Relaxed structures from a DFT study of Mg on Si's site next to interstitial H in SiO2 (P3221)

They can include metastable forms, forms that only their symmetry keeps from distorting, and reference structures, such as a clean host or a free molecule. Many lattices were held, and may come from another functional. Learned potentials proposed many of the starting structures, and made any amorphous part.

A supercell with the defect (1 H, 1 Mg, 96 O and 47 Si atoms, charge -1), relaxed in r2SCAN:
145
Lattice="-12.2981 4.2602 0 -2.4596 -12.7805 0 7.3788 4.2602 10.8321" pbc="T T T"
Si -13.418 -6.264 0.006
Si -3.636 -6.254 0.001
Si -6.088 -1.994 0.01
Si -1.155 -1.994 0.005
O -4.516 -10.419 0.6
O -11.956 -5.965 0.614
O -2.177 -6.037 0.648
O -7.098 -5.907 0.595
O -7.046 2.444 0.611
O -4.635 -1.758 0.674
O -9.58 -1.732 0.653
O -11.987 2.456 0.652
O -4.659 -6.729 1.149
O -12.02 -2.534 1.134
O -9.511 1.71 1.142
O -2.062 -11.062 1.206
O -7.11 -2.49 1.162
O -2.162 -2.512 1.16
O -4.547 1.779 1.198
O -9.485 -6.572 1.29
Si -3.556 -10.877 1.792
Si -6.139 -6.477 1.756
Si -1.169 -6.544 1.805
Si -10.987 -6.439 1.823
Si -3.616 -2.274 1.817
Si -8.57 -2.246 1.805
Si -10.957 1.972 1.805
Si -6.027 1.986 1.783
O -6.66 -7.857 2.41
O -11.515 -7.846 2.414
O -4.141 -3.664 2.441
O -6.544 0.597 2.436
O -1.71 -7.916 2.455
O -9.108 -3.604 2.485
O 0.809 -3.643 2.505
O -1.599 0.518 2.454
O 1.433 -1.144 2.948
O -3.543 -9.754 2.953
O -6.051 -5.382 2.955
O -1.075 -5.41 2.951
O -11.029 -5.345 3.018
O -3.52 -1.18 3.005
O -8.466 -1.116 2.962
O -6.026 3.112 2.953
Si -2.662 -8.57 3.592
Si -7.546 -8.518 3.583
Si -5.078 -4.279 3.608
Si -0.164 -4.271 3.636
Si -10.044 -4.231 3.644
Si -7.5 0.007 3.595
Si -2.564 -0.036 3.624
Si -9.957 4.288 3.584
O -3.692 -7.473 4.178
O -3.489 1.133 4.24
O -8.414 1.177 4.231
O -8.481 -7.398 4.275
O -10.973 -3.097 4.304
O -5.963 -3.113 4.288
O -1.128 -3.13 4.254
O 1.386 1.129 4.274
O -4.135 -4.939 4.739
O -4.12 3.631 4.724
O -8.976 3.69 4.724
O -1.727 -9.162 4.771
O -9.083 -4.881 4.774
O 0.725 -4.879 4.839
O -6.585 -0.616 4.775
O -1.639 -0.63 4.811
Si -3.639 -6.351 5.347
Si -8.545 -6.259 5.416
Si -6.056 -1.987 5.444
Si -1.166 -2.036 5.446
Si -8.456 2.314 5.377
Si -3.583 2.264 5.392
Si 1.288 2.259 5.432
Si 1.238 -6.265 5.494
O -2.126 -6.25 5.858
O -7.001 2.526 6.032
O -7.083 -6.018 6.056
O 0.308 -1.885 6.088
O -9.577 -1.762 6.09
O -4.622 -1.722 6.125
O -2.134 2.509 6.058
O 2.746 2.526 6.073
O -4.62 -6.784 6.561
O -7.093 -2.488 6.58
O -2.178 -2.492 6.607
O 2.846 -2.407 6.559
O 0.298 1.72 6.595
O -4.579 1.761 6.566
O -7.086 6.03 6.585
O 0.267 -6.788 6.662
Si -1.275 -6.657 7.199
Si -6.07 -6.526 7.213
Si -8.55 -2.258 7.231
Si 1.385 -2.264 7.217
Si -1.168 1.948 7.235
Si -6.033 2.003 7.219
Si 3.756 2.019 7.231
Si -3.612 -2.233 7.294
O -1.761 -8.142 7.701
O -1.712 0.553 7.834
O 3.25 -7.897 7.896
O 1.009 -3.717 7.866
O -4.147 -3.634 7.874
O -6.581 0.627 7.864
O 3.232 0.628 7.854
O -4.139 4.874 7.864
O -1.511 -5.643 8.36
O -5.999 -5.411 8.38
O 3.816 -5.367 8.369
O 1.393 -1.143 8.375
O -5.99 3.114 8.393
O 3.844 3.114 8.411
O -3.585 -1.111 8.46
O -1.138 2.998 8.463
H 1.613 -4.077 8.556
Si -5.053 -4.279 9.037
Si -7.522 0.008 9.029
Si 2.31 0.01 9.028
Si -0.171 4.188 8.985
Si -5.086 4.286 9.034
Si 2.297 -8.503 9.062
Mg -0.523 -4.298 9.133
Si -2.656 0.067 9.066
O -1.388 -2.734 9.585
O -3.613 1.283 9.561
O -1.1 5.341 9.634
O -6.037 5.441 9.636
O 1.348 -7.384 9.692
O -5.986 -3.13 9.683
O 3.826 -3.106 9.655
O 1.372 1.14 9.683
O -4.139 -4.923 10.199
O 0.934 -4.81 10.239
O -6.616 -0.635 10.199
O 3.265 -0.6 10.179
O 0.79 3.641 10.172
O 5.711 3.662 10.22
O -4.192 3.717 10.256
O -1.784 -0.321 10.374
Si 1.35 -6.203 10.827
Si -1.234 -1.802 10.827
Si -3.651 2.301 10.819
Si -1.125 6.466 10.794
